Relaxed structures from a DFT study of the reaction O-SiMe2(NMe2)* + H2 → O-SiHMe2* + HNMe2 (co-reactant's ligand exchange; following O-H* + SiMe2(NMe2)2 → O-SiMe2(NMe2)* + HNMe2; the grafted Si is bonded to one O of the surface) on α-cristobalite SiO2(101) with 4.9 single silanols per nm²

They can include metastable forms and reference structures, such as a clean host or a free molecule. Learned potentials proposed many of the starting structures, and made any amorphous part.

A slab (C4H29NO64Si33), relaxed in r2SCAN+rVV10 with the first 40 atoms held:
131
Lattice="12.8567 0 0 -2.0524 12.6918 0 0 0 27.5" pbc="T T F"
H 7.08 2.814 6
H 3.353 5.987 6
H -0.375 9.16 6
H 8.755 12.333 6
H 1.73 0.184 6.474
H 10.859 3.357 6.474
H 7.132 6.53 6.474
H 3.405 9.703 6.474
O 5.86 1.102 7.332
O 2.133 4.275 7.332
O 11.262 7.448 7.332
O 7.535 10.621 7.332
Si 6.589 2.542 7.355
Si 2.862 5.715 7.355
Si -0.866 8.888 7.355
Si 8.264 12.061 7.355
Si 2.254 0.295 7.843
O 9.267 0.518 7.773
Si 11.383 3.467 7.843
O 5.539 3.691 7.773
Si 7.656 6.64 7.843
O 1.812 6.864 7.773
Si 3.929 9.813 7.843
O 10.941 10.037 7.773
O 0 2.816 7.898
O 9.129 5.989 7.898
O 5.402 9.162 7.898
O 1.675 12.335 7.898
Si 5.232 0.017 8.345
O 2.383 1.84 8.29
Si 1.505 3.19 8.345
O 11.512 5.013 8.29
Si 10.634 6.363 8.345
O 7.785 8.186 8.29
Si 6.907 9.536 8.345
O 4.058 11.358 8.29
O 7.806 2.577 8.414
O 4.078 5.75 8.414
O 0.351 8.923 8.414
O 9.481 12.096 8.414
Si 9.107 1.721 8.848
Si 10.776 11.238 8.849
O 10.407 2.678 8.863
Si 5.376 4.888 8.854
O 6.678 5.846 8.865
Si 1.651 8.069 8.862
O 2.957 9.018 8.862
O -0.775 12.189 8.865
O 5.283 0.653 9.822
O 1.53 3.827 9.827
O 10.659 7.006 9.823
O 6.905 10.161 9.833
O 8.935 1.144 10.346
O 5.181 4.286 10.342
O 10.53 10.671 10.341
O 1.466 7.553 10.386
Si 4.589 0.382 11.247
O 0.058 2.171 11.238
O 9.149 5.377 11.223
O 1.765 11.652 11.19
Si 0.861 3.579 11.268
Si 9.97 6.772 11.257
O 5.472 8.531 11.32
Si 6.256 9.949 11.292
O 3.551 1.587 11.54
O -0.141 4.798 11.606
O 8.972 7.994 11.59
O 5.258 11.174 11.621
Si 9.397 1.393 11.876
Si 5.636 4.494 11.883
Si 1.91 7.753 11.937
Si 11.047 10.869 11.861
O -0.338 10.243 12.012
O 7.119 3.912 12.145
O 10.856 0.769 12.168
O 9.526 2.966 12.216
O 5.724 6.063 12.235
O 3.377 7.135 12.193
O -1.681 12.434 12.247
O 5.725 0.417 12.4
Si 12.411 1.125 12.376
O 2.018 3.562 12.4
Si 8.661 4.321 12.358
O 11.122 6.759 12.393
Si 4.938 7.46 12.421
O 2.006 9.303 12.392
O 7.438 9.985 12.396
Si 1.172 10.694 12.369
Si 3.335 2.673 12.722
Si -0.4 5.917 12.749
Si 8.745 9.106 12.748
O 8.319 0.656 12.824
O 4.599 3.68 12.829
O 10.024 10.091 12.847
Si 5.033 12.303 12.758
O 0.849 6.936 12.853
O 1.243 11.535 13.746
O -0.192 1.8 13.842
O 8.894 4.995 13.827
O 5.18 8.037 13.918
H 3.148 0.896 14.042
O 3.031 1.861 14.105
H 0.724 1.77 14.153
H 9.805 4.959 14.151
O -0.746 5.183 14.164
H 6.097 8.211 14.171
O 8.397 8.368 14.16
O 4.871 11.589 14.189
H -0.398 4.294 14.296
H 8.721 7.468 14.28
H 1.917 11.345 14.502
H 3.54 9.268 15.061
H 10.386 2.203 15.247
H 5.339 1.421 15.343
H 9.767 2.584 15.407
H 1.841 9.206 15.554
H 7.068 1.534 15.667
Si 4.33 11.888 15.708
C 2.826 9.611 15.809
N 2.766 11.081 15.823
C 6.149 1.017 15.957
H 5.736 10.091 16.632
H 0.847 11.13 16.67
H 3.118 9.208 16.786
H 6.511 11.662 16.818
H 1.747 12.644 16.805
C 5.554 11.139 16.88
C 1.836 11.559 16.85
H 5.945 1.273 16.999
H 5.211 11.188 17.916
H 2.15 11.272 17.862

A slab (C4H29NO64Si33), relaxed in r2SCAN+rVV10 with the first 40 atoms held:
131
Lattice="12.8567 0 0 -2.0524 12.6918 0 0 0 27.5" pbc="T T F"
H 7.08 2.814 6
H 3.353 5.987 6
H -0.375 9.16 6
H 8.755 12.333 6
H 1.73 0.184 6.474
H 10.859 3.357 6.474
H 7.132 6.53 6.474
H 3.405 9.703 6.474
O 5.86 1.102 7.332
O 2.133 4.275 7.332
O 11.262 7.448 7.332
O 7.535 10.621 7.332
Si 6.589 2.542 7.355
Si 2.862 5.715 7.355
Si -0.866 8.888 7.355
Si 8.264 12.061 7.355
Si 2.254 0.295 7.843
O 9.267 0.518 7.773
Si 11.383 3.467 7.843
O 5.539 3.691 7.773
Si 7.656 6.64 7.843
O 1.812 6.864 7.773
Si 3.929 9.813 7.843
O 10.941 10.037 7.773
O 0 2.816 7.898
O 9.129 5.989 7.898
O 5.402 9.162 7.898
O 1.675 12.335 7.898
Si 5.232 0.017 8.345
O 2.383 1.84 8.29
Si 1.505 3.19 8.345
O 11.512 5.013 8.29
Si 10.634 6.363 8.345
O 7.785 8.186 8.29
Si 6.907 9.536 8.345
O 4.058 11.358 8.29
O 7.806 2.577 8.414
O 4.078 5.75 8.414
O 0.351 8.923 8.414
O 9.481 12.096 8.414
Si 9.107 1.721 8.848
Si 10.776 11.238 8.85
O 10.407 2.678 8.863
Si 5.377 4.888 8.854
O 6.678 5.846 8.864
Si 1.651 8.069 8.862
O 2.957 9.018 8.862
O -0.775 12.189 8.865
O 5.284 0.653 9.822
O 1.531 3.825 9.828
O 10.659 7.004 9.824
O 6.906 10.161 9.833
O 8.929 1.149 10.347
O 5.182 4.285 10.342
O 10.529 10.671 10.341
O 1.467 7.553 10.386
Si 4.59 0.38 11.246
O 0.061 2.167 11.239
O 9.159 5.365 11.222
O 1.765 11.65 11.187
Si 0.864 3.575 11.269
Si 9.973 6.765 11.257
O 5.476 8.525 11.315
Si 6.257 9.944 11.292
O 3.552 1.584 11.54
O -0.137 4.796 11.607
O 8.97 7.983 11.592
O 5.256 11.166 11.623
Si 9.395 1.387 11.879
Si 5.638 4.491 11.883
Si 1.912 7.752 11.936
Si 11.046 10.866 11.862
O -0.338 10.24 12.01
O 7.122 3.91 12.143
O 10.855 0.763 12.157
O 9.525 2.958 12.236
O 5.726 6.059 12.237
O 3.379 7.135 12.192
O -1.682 12.43 12.253
O 5.725 0.413 12.399
Si 12.408 1.122 12.376
O 2.02 3.558 12.402
Si 8.663 4.317 12.361
O 11.125 6.756 12.393
Si 4.94 7.457 12.419
O 2.007 9.303 12.391
O 7.44 9.978 12.395
Si 1.172 10.693 12.367
Si 3.338 2.669 12.724
Si -0.396 5.915 12.749
Si 8.745 9.098 12.749
O 8.32 0.644 12.825
O 4.602 3.676 12.829
O 10.024 10.083 12.846
Si 5.03 12.294 12.761
O 0.851 6.936 12.854
O 1.243 11.536 13.742
O -0.206 1.799 13.842
O 8.893 5.002 13.826
O 5.183 8.038 13.915
H 3.151 0.891 14.041
O 3.037 1.856 14.107
H 0.706 1.764 14.162
H 9.804 4.975 14.151
O -0.74 5.179 14.164
H 6.099 8.212 14.169
O 8.4 8.361 14.161
O 4.863 11.581 14.191
H -0.386 4.292 14.292
H 8.706 7.453 14.271
H 1.912 11.338 14.504
H 3.522 9.25 15.047
H 5.34 1.4 15.355
H 1.822 9.19 15.539
H 7.064 1.512 15.708
Si 4.32 11.864 15.712
C 2.808 9.591 15.796
N 2.753 11.061 15.819
C 6.14 0.991 15.976
H 5.694 10.041 16.633
H 0.838 11.102 16.677
H 3.099 9.182 16.772
H 6.505 11.597 16.808
H 1.733 12.62 16.807
C 5.538 11.094 16.877
C 1.827 11.535 16.851
H 5.92 1.236 17.017
H 9.275 1.785 17.767
H 2.147 11.249 17.862
H 5.202 11.156 17.915
H 8.832 1.55 18.314

A slab (C4H29NO64Si33), relaxed in r2SCAN+rVV10 with the first 40 atoms held:
131
Lattice="12.8567 0 0 -2.0524 12.6918 0 0 0 27.5" pbc="T T F"
H 7.08 2.814 6
H 3.353 5.987 6
H -0.375 9.16 6
H 8.755 12.333 6
H 1.73 0.184 6.474
H 10.859 3.357 6.474
H 7.132 6.53 6.474
H 3.405 9.703 6.474
O 5.86 1.102 7.332
O 2.133 4.275 7.332
O 11.262 7.448 7.332
O 7.535 10.621 7.332
Si 6.589 2.542 7.355
Si 2.862 5.715 7.355
Si -0.866 8.888 7.355
Si 8.264 12.061 7.355
Si 2.254 0.295 7.843
O 9.267 0.518 7.773
Si 11.383 3.467 7.843
O 5.539 3.691 7.773
Si 7.656 6.64 7.843
O 1.812 6.864 7.773
Si 3.929 9.813 7.843
O 10.941 10.037 7.773
O 0 2.816 7.898
O 9.129 5.989 7.898
O 5.402 9.162 7.898
O 1.675 12.335 7.898
Si 5.232 0.017 8.345
O 2.383 1.84 8.29
Si 1.505 3.19 8.345
O 11.512 5.013 8.29
Si 10.634 6.363 8.345
O 7.785 8.186 8.29
Si 6.907 9.536 8.345
O 4.058 11.358 8.29
O 7.806 2.577 8.414
O 4.078 5.75 8.414
O 0.351 8.923 8.414
O 9.481 12.096 8.414
Si 9.108 1.722 8.848
O 10.408 2.678 8.863
Si 5.378 4.891 8.853
O 6.679 5.848 8.863
Si 1.649 8.064 8.853
O 2.953 9.019 8.865
Si 10.781 11.238 8.854
O -0.774 12.194 8.864
O 5.251 0.657 9.823
O 1.527 3.832 9.823
O 10.66 7.014 9.818
O 6.9 10.158 9.836
O 8.934 1.154 10.349
O 5.194 4.304 10.348
O 1.438 7.49 10.348
O 10.593 10.673 10.357
O 0.064 2.181 11.245
O 9.156 5.386 11.221
O 1.736 11.69 11.245
Si 4.575 0.415 11.262
Si 0.852 3.597 11.263
Si 9.969 6.788 11.252
O 5.446 8.55 11.329
Si 6.243 9.959 11.297
O 3.553 1.626 11.584
O -0.167 4.805 11.59
O 8.97 8.011 11.576
O 5.25 11.192 11.617
Si 9.399 1.402 11.879
Si 5.656 4.529 11.885
Si 1.917 7.691 11.882
Si 11.062 10.887 11.894
O 3.379 7.059 12.108
O -0.324 10.278 12.148
O 10.858 0.778 12.168
O 9.53 2.974 12.228
O 7.13 3.925 12.155
O 5.767 6.096 12.239
O 2.045 9.257 12.258
O -1.677 12.455 12.267
O 5.726 0.444 12.395
Si 12.41 1.144 12.388
O 2.009 3.614 12.395
Si 8.673 4.336 12.363
O 11.121 6.783 12.387
Si 4.913 7.458 12.409
O 7.424 9.983 12.404
Si 1.227 10.64 12.377
Si 3.331 2.744 12.736
Si -0.412 5.923 12.739
Si 8.741 9.111 12.746
O 8.325 0.659 12.825
O 4.605 3.737 12.831
O 0.856 6.921 12.835
O 10.008 10.112 12.845
Si 5.025 12.318 12.763
O 8.912 5.023 13.824
O 1.471 11.316 13.845
O -0.21 1.827 13.852
O 5.038 8.036 13.916
H 9.823 4.991 14.15
H 0.699 1.791 14.18
O 2.989 2.008 14.151
O -0.771 5.191 14.151
H 8.713 7.437 14.235
O 8.431 8.356 14.154
H 2.353 11.179 14.213
O 4.805 11.627 14.196
H 3.36 1.128 14.284
H -0.39 4.321 14.31
H 5.924 8.182 14.267
H 7.798 11.876 14.921
H 6.006 2.148 15.019
H 8.493 2.421 15.006
H 7.281 10.314 15.545
C 7.226 11.391 15.716
Si 5.456 11.941 15.71
C 8.518 1.853 15.947
H 5.305 0.883 16.046
N 7.408 0.926 16.046
H 9.47 1.327 16
C 6.125 1.6 15.966
H 6.929 7.899 16.499
H 4.306 9.913 16.477
H 6.228 7.697 16.64
H 7.719 11.599 16.668
H 6.01 2.324 16.782
H 8.485 2.579 16.768
C 4.375 10.942 16.84
H 3.359 11.339 16.898
H 4.774 10.92 17.856

A slab (C4H29NO64Si33), relaxed in r2SCAN+rVV10 with the first 40 atoms held:
131
Lattice="12.8567 0 0 -2.0524 12.6918 0 0 0 27.5" pbc="T T F"
H 7.08 2.814 6
H 3.353 5.987 6
H -0.375 9.16 6
H 8.755 12.333 6
H 1.73 0.184 6.474
H 10.859 3.357 6.474
H 7.132 6.53 6.474
H 3.405 9.703 6.474
O 5.86 1.102 7.332
O 2.133 4.275 7.332
O 11.262 7.448 7.332
O 7.535 10.621 7.332
Si 6.589 2.542 7.355
Si 2.862 5.715 7.355
Si -0.866 8.888 7.355
Si 8.264 12.061 7.355
Si 2.254 0.294 7.843
O 9.266 0.518 7.774
Si 11.383 3.467 7.843
O 5.539 3.691 7.774
Si 7.656 6.64 7.843
O 1.812 6.864 7.774
Si 3.929 9.813 7.843
O 10.942 10.037 7.774
O 0 2.816 7.898
O 9.129 5.989 7.898
O 5.402 9.162 7.898
O 1.675 12.335 7.898
Si 5.232 0.017 8.345
O 2.383 1.84 8.29
Si 1.505 3.19 8.345
O 11.512 5.013 8.29
Si 10.634 6.363 8.345
O 7.785 8.186 8.29
Si 6.907 9.536 8.345
O 4.058 11.358 8.29
O 7.806 2.577 8.414
O 4.078 5.75 8.414
O 0.351 8.923 8.414
O 9.48 12.096 8.414
Si 9.107 1.721 8.849
Si 10.775 11.238 8.85
O 10.408 2.677 8.863
Si 5.376 4.888 8.854
O 6.678 5.846 8.865
Si 1.652 8.069 8.862
O 2.957 9.018 8.862
O -0.775 12.189 8.865
O 5.285 0.653 9.822
O 1.531 3.826 9.827
O 10.659 7.005 9.823
O 6.907 10.162 9.832
O 8.929 1.149 10.348
O 5.182 4.285 10.342
O 10.529 10.672 10.341
O 1.467 7.552 10.386
Si 4.591 0.381 11.247
O 0.061 2.168 11.238
O 9.159 5.367 11.224
O 1.765 11.652 11.189
Si 0.864 3.576 11.269
Si 9.973 6.767 11.257
O 5.475 8.528 11.315
Si 6.258 9.946 11.291
O 3.554 1.586 11.541
O -0.137 4.796 11.608
O 8.971 7.985 11.593
O 5.257 11.168 11.622
Si 9.396 1.388 11.878
Si 5.639 4.493 11.883
Si 1.913 7.753 11.936
Si 11.047 10.867 11.862
O -0.338 10.241 12.011
O 7.122 3.911 12.144
O 10.856 0.763 12.157
O 9.525 2.959 12.234
O 5.727 6.061 12.234
O 3.38 7.136 12.193
O -1.681 12.431 12.252
O 5.727 0.414 12.4
Si 12.409 1.123 12.375
O 2.021 3.56 12.401
Si 8.664 4.317 12.362
O 11.125 6.758 12.392
Si 4.941 7.459 12.419
O 2.007 9.304 12.389
O 7.44 9.98 12.394
Si 1.173 10.694 12.367
Si 3.338 2.671 12.724
Si -0.397 5.916 12.749
Si 8.745 9.1 12.749
O 8.322 0.646 12.826
O 4.602 3.679 12.829
O 10.025 10.084 12.846
Si 5.033 12.296 12.76
O 0.852 6.936 12.853
O 1.243 11.535 13.744
O -0.205 1.801 13.841
O 8.895 5 13.828
O 5.186 8.038 13.914
H 3.152 0.895 14.043
O 3.039 1.86 14.108
H 9.807 4.974 14.149
H 0.707 1.765 14.162
O -0.743 5.184 14.165
H 6.103 8.212 14.167
O 8.396 8.365 14.161
O 4.868 11.582 14.19
H -0.385 4.299 14.3
H 8.713 7.463 14.279
H 1.915 11.341 14.501
H 3.531 9.257 15.034
H 5.345 1.405 15.358
H 1.832 9.195 15.528
H 7.072 1.514 15.692
Si 4.328 11.868 15.711
C 2.818 9.593 15.786
N 2.762 11.063 15.82
C 6.15 0.996 15.973
H 5.712 10.053 16.632
H 0.84 11.12 16.661
H 3.11 9.177 16.758
H 6.514 11.612 16.807
H 1.765 12.614 16.844
C 5.549 11.105 16.877
C 1.836 11.527 16.856
H 5.941 1.244 17.016
H 2.141 11.203 17.86
H 5.214 11.164 17.915
H 5.345 0.18 19.704
H 5.867 0.644 19.952

A slab (C4H27NO64Si33), relaxed in r2SCAN+rVV10 with the first 40 atoms held:
129
Lattice="12.8567 0 0 -2.0524 12.6918 0 0 0 27.5" pbc="T T F"
H 7.08 2.814 6
H 3.353 5.987 6
H -0.375 9.16 6
H 8.755 12.333 6
H 1.73 0.184 6.474
H 10.859 3.357 6.474
H 7.132 6.53 6.474
H 3.405 9.703 6.474
O 5.86 1.102 7.332
O 2.133 4.275 7.332
O 11.262 7.448 7.332
O 7.535 10.621 7.332
Si 6.589 2.542 7.355
Si 2.862 5.715 7.355
Si -0.866 8.888 7.355
Si 8.264 12.061 7.355
Si 2.254 0.294 7.843
O 9.266 0.518 7.774
Si 11.383 3.467 7.843
O 5.539 3.691 7.774
Si 7.656 6.64 7.843
O 1.812 6.864 7.774
Si 3.929 9.813 7.843
O 10.942 10.037 7.774
O 0 2.816 7.898
O 9.129 5.989 7.898
O 5.402 9.162 7.898
O 1.675 12.335 7.898
Si 5.232 0.017 8.345
O 2.383 1.84 8.29
Si 1.505 3.19 8.345
O 11.512 5.013 8.29
Si 10.634 6.363 8.345
O 7.785 8.186 8.29
Si 6.907 9.536 8.345
O 4.058 11.358 8.29
O 7.806 2.577 8.414
O 4.078 5.75 8.414
O 0.351 8.923 8.414
O 9.48 12.096 8.414
Si 9.108 1.721 8.849
O 10.408 2.678 8.863
Si 5.378 4.891 8.853
O 6.679 5.848 8.863
Si 1.65 8.064 8.853
O 2.952 9.02 8.864
Si 10.78 11.238 8.854
O -0.775 12.195 8.864
O 5.246 0.658 9.824
O 1.522 3.834 9.824
O 10.656 7.016 9.818
O 6.901 10.167 9.831
O 8.936 1.151 10.349
O 5.197 4.299 10.345
O 1.453 7.485 10.348
O 10.593 10.667 10.355
O 9.154 5.396 11.23
Si 4.569 0.432 11.265
O 0.054 2.198 11.258
Si 0.845 3.61 11.265
Si 9.965 6.798 11.253
O 5.438 8.567 11.318
Si 6.236 9.974 11.288
O 1.718 11.713 11.256
O 3.557 1.651 11.585
O -0.167 4.826 11.589
O 8.967 8.024 11.576
O 5.244 11.21 11.601
Si 9.399 1.404 11.879
Si 5.661 4.538 11.88
Si 1.925 7.702 11.883
Si 11.061 10.89 11.891
O 3.386 7.075 12.135
O 10.856 0.778 12.174
O 9.531 2.977 12.217
O 7.131 3.932 12.16
O 5.776 6.11 12.21
O 2.051 9.272 12.236
O -0.328 10.278 12.152
O -1.676 12.46 12.248
O 5.721 0.457 12.397
Si 12.409 1.146 12.392
O 2.005 3.633 12.395
Si 8.676 4.338 12.366
O 11.119 6.8 12.388
Si 4.926 7.471 12.405
O 7.416 10.001 12.396
Si 1.223 10.648 12.38
Si 3.33 2.769 12.736
Si -0.411 5.944 12.738
Si 8.73 9.127 12.742
O 8.321 0.665 12.826
O 4.603 3.762 12.832
O 0.857 6.941 12.834
O 10.002 10.122 12.844
Si 5.02 12.326 12.757
O 8.921 5.01 13.833
O -0.205 1.807 13.863
O 5.099 8.043 13.911
O 1.471 11.3 13.855
O 8.39 8.381 14.148
H 0.708 1.775 14.183
O 2.981 2.043 14.154
H 9.835 4.979 14.152
O -0.773 5.219 14.152
H 6.001 8.21 14.209
H 2.356 11.161 14.216
O 4.801 11.617 14.182
H 3.42 1.207 14.342
H 8.735 7.491 14.279
H -0.343 4.381 14.351
H 7.774 11.91 14.921
H 8.273 2.488 15.031
H 5.832 2.1 15.164
H 7.295 10.345 15.567
C 7.211 11.423 15.721
Si 5.427 11.928 15.706
H 9.369 1.377 15.867
C 8.401 1.872 15.932
N 7.332 0.902 16.073
C 6.025 1.533 16.088
H 5.235 0.786 16.202
H 4.388 9.843 16.466
H 7.695 11.66 16.671
H 8.422 2.55 16.793
C 4.368 10.879 16.813
H 3.324 11.198 16.822
H 5.937 2.234 16.927
H 4.725 10.901 17.844

A slab (C2H22O64Si33), relaxed in r2SCAN+rVV10 with the first 40 atoms held:
121
Lattice="12.8567 0 0 -2.0524 12.6918 0 0 0 27.5" pbc="T T F"
H 7.08 2.814 6
H 3.353 5.987 6
H -0.375 9.16 6
H 8.755 12.333 6
H 1.73 0.184 6.474
H 10.859 3.357 6.474
H 7.132 6.53 6.474
H 3.405 9.703 6.474
O 5.86 1.102 7.332
O 2.133 4.275 7.332
O 11.262 7.448 7.332
O 7.535 10.621 7.332
Si 6.589 2.542 7.355
Si 2.862 5.715 7.355
Si -0.866 8.888 7.355
Si 8.264 12.061 7.355
Si 2.254 0.295 7.843
O 9.267 0.518 7.773
Si 11.383 3.467 7.843
O 5.539 3.691 7.773
Si 7.656 6.64 7.843
O 1.812 6.864 7.773
Si 3.929 9.813 7.843
O 10.941 10.037 7.773
O 0 2.816 7.898
O 9.129 5.989 7.898
O 5.402 9.162 7.898
O 1.675 12.335 7.898
Si 5.232 0.017 8.345
O 2.383 1.84 8.29
Si 1.505 3.19 8.345
O 11.512 5.013 8.29
Si 10.634 6.363 8.345
O 7.785 8.186 8.29
Si 6.907 9.536 8.345
O 4.058 11.358 8.29
O 7.806 2.577 8.414
O 4.078 5.75 8.414
O 0.351 8.923 8.414
O 9.481 12.096 8.414
Si 9.107 1.722 8.85
O 10.408 2.677 8.863
Si 5.377 4.89 8.852
O 6.679 5.848 8.863
Si 1.65 8.064 8.854
O 2.952 9.021 8.864
Si 10.78 11.238 8.854
O -0.774 12.193 8.864
O 5.251 0.658 9.823
O 1.525 3.834 9.822
O 10.665 7.012 9.818
O 6.893 10.168 9.833
O 5.188 4.294 10.341
O 8.931 1.159 10.354
O 1.459 7.491 10.353
O 10.586 10.675 10.357
O 0.058 2.182 11.24
O 9.153 5.385 11.214
Si 9.968 6.785 11.248
O 1.726 11.696 11.238
Si 4.567 0.421 11.258
Si 0.845 3.599 11.26
O 5.428 8.56 11.309
Si 6.234 9.964 11.292
O 3.548 1.633 11.578
O -0.173 4.809 11.583
O 8.968 8.01 11.561
O 5.249 11.199 11.632
Si 9.392 1.409 11.886
Si 5.65 4.527 11.876
Si 1.916 7.701 11.894
Si 11.05 10.888 11.896
O 7.124 3.928 12.144
O -0.336 10.282 12.149
O 10.851 0.785 12.175
O 9.523 2.98 12.234
O 5.763 6.1 12.207
O 3.38 7.084 12.159
O 2.034 9.27 12.261
O -1.692 12.455 12.272
O 5.715 0.446 12.395
Si 12.404 1.151 12.389
O 2.002 3.619 12.391
Si 8.664 4.341 12.36
O 11.115 6.782 12.389
Si 4.926 7.467 12.405
O 7.415 9.977 12.398
Si 1.214 10.652 12.375
Si 3.325 2.75 12.734
Si -0.416 5.922 12.738
Si 8.732 9.103 12.735
O 8.317 0.667 12.837
O 4.596 3.745 12.826
O 0.848 6.926 12.834
O 9.998 10.104 12.844
Si 5.016 12.331 12.77
O -0.207 1.842 13.847
O 8.898 5.04 13.817
O 1.451 11.337 13.839
O 5.139 8.046 13.904
O 2.977 2.012 14.145
O -0.766 5.184 14.147
O 8.399 8.335 14.133
H 0.704 1.809 14.172
H 9.803 4.994 14.156
H 8.703 7.424 14.225
H 6.055 8.161 14.189
H 2.344 11.242 14.192
O 4.77 11.651 14.206
H 3.341 1.131 14.284
H -0.407 4.3 14.288
H 7.718 12.034 14.971
H 7.474 10.331 15.382
C 7.237 11.354 15.678
Si 5.407 11.647 15.743
H 4.623 9.362 16.202
H 7.183 0.296 16.327
C 4.496 10.335 16.682
H 3.425 10.546 16.731
H 7.682 11.527 16.661
H 4.863 10.264 17.708

A slab (C2H22O64Si33), relaxed in r2SCAN+rVV10 with the first 40 atoms held:
121
Lattice="12.8567 0 0 -2.0524 12.6918 0 0 0 27.5" pbc="T T F"
H 7.08 2.814 6
H 3.353 5.987 6
H -0.375 9.16 6
H 8.755 12.333 6
H 1.73 0.184 6.474
H 10.859 3.357 6.474
H 7.132 6.53 6.474
H 3.405 9.703 6.474
O 5.86 1.102 7.332
O 2.133 4.275 7.332
O 11.262 7.448 7.332
O 7.535 10.621 7.332
Si 6.589 2.542 7.355
Si 2.862 5.715 7.355
Si -0.866 8.888 7.355
Si 8.264 12.061 7.355
Si 2.254 0.295 7.843
O 9.267 0.518 7.773
Si 11.383 3.467 7.843
O 5.539 3.691 7.773
Si 7.656 6.64 7.843
O 1.812 6.864 7.773
Si 3.929 9.813 7.843
O 10.941 10.037 7.773
O 0 2.816 7.898
O 9.129 5.989 7.898
O 5.402 9.162 7.898
O 1.675 12.335 7.898
Si 5.232 0.017 8.345
O 2.383 1.84 8.29
Si 1.505 3.19 8.345
O 11.512 5.013 8.29
Si 10.634 6.363 8.345
O 7.785 8.186 8.29
Si 6.907 9.536 8.345
O 4.058 11.358 8.29
O 7.806 2.577 8.414
O 4.078 5.75 8.414
O 0.351 8.923 8.414
O 9.481 12.096 8.414
Si 9.108 1.722 8.847
O 10.408 2.679 8.862
Si 5.378 4.89 8.853
O 6.679 5.848 8.863
Si 1.648 8.064 8.853
O 2.953 9.018 8.865
Si 10.78 11.238 8.852
O -0.774 12.193 8.864
O 5.259 0.646 9.83
O 1.53 3.833 9.822
O 10.662 7.012 9.819
O 6.897 10.161 9.837
O 8.938 1.147 10.344
O 5.193 4.297 10.344
O 1.435 7.493 10.348
O 10.579 10.67 10.351
O 0.081 2.165 11.236
O 9.168 5.375 11.22
O 1.752 11.669 11.244
Si 4.589 0.395 11.271
Si 0.861 3.585 11.263
Si 9.979 6.776 11.255
O 5.464 8.533 11.32
Si 6.253 9.946 11.302
O 3.564 1.602 11.598
O -0.163 4.787 11.596
O 8.977 7.996 11.587
O 5.257 11.168 11.656
Si 9.414 1.395 11.871
Si 5.665 4.513 11.879
Si 1.922 7.679 11.882
Si 11.066 10.875 11.883
O 7.14 3.91 12.135
O 3.387 7.045 12.086
O -0.321 10.252 12.105
O 10.871 0.765 12.154
O 9.547 2.966 12.22
O 5.776 6.081 12.234
O 2.051 9.242 12.277
O -1.664 12.439 12.264
O 5.733 0.414 12.413
Si 12.423 1.13 12.38
O 2.022 3.601 12.389
Si 8.681 4.321 12.358
O 11.134 6.771 12.388
Si 4.919 7.442 12.395
O 7.436 9.972 12.407
Si 1.222 10.622 12.369
Si 3.341 2.73 12.741
Si -0.402 5.907 12.743
O 8.336 0.66 12.817
O 4.617 3.721 12.827
O 0.869 6.901 12.835
Si 8.753 9.1 12.752
O 10.022 10.101 12.844
Si 5.045 12.313 12.784
O -0.199 1.816 13.842
O 8.91 4.999 13.824
O 1.415 11.309 13.837
O 5.031 8.024 13.901
H 0.709 1.781 14.173
O 2.989 2.009 14.159
H 9.819 4.965 14.155
O -0.76 5.18 14.157
H 5.91 8.217 14.244
O 8.439 8.367 14.169
O 4.856 11.657 14.238
H 3.363 1.135 14.314
H -0.384 4.308 14.317
H 8.733 7.457 14.28
H 2.263 11.149 14.266
H 9.646 0.081 15.345
H 8.438 1.328 15.658
H 6.852 9.759 15.756
Si 5.395 11.75 15.805
C 8.782 0.338 15.963
H 5.199 9.327 16.237
C 5.984 10.078 16.34
H 4.205 12.145 16.608
H 9.118 0.402 17.001
H 6.288 10.103 17.389
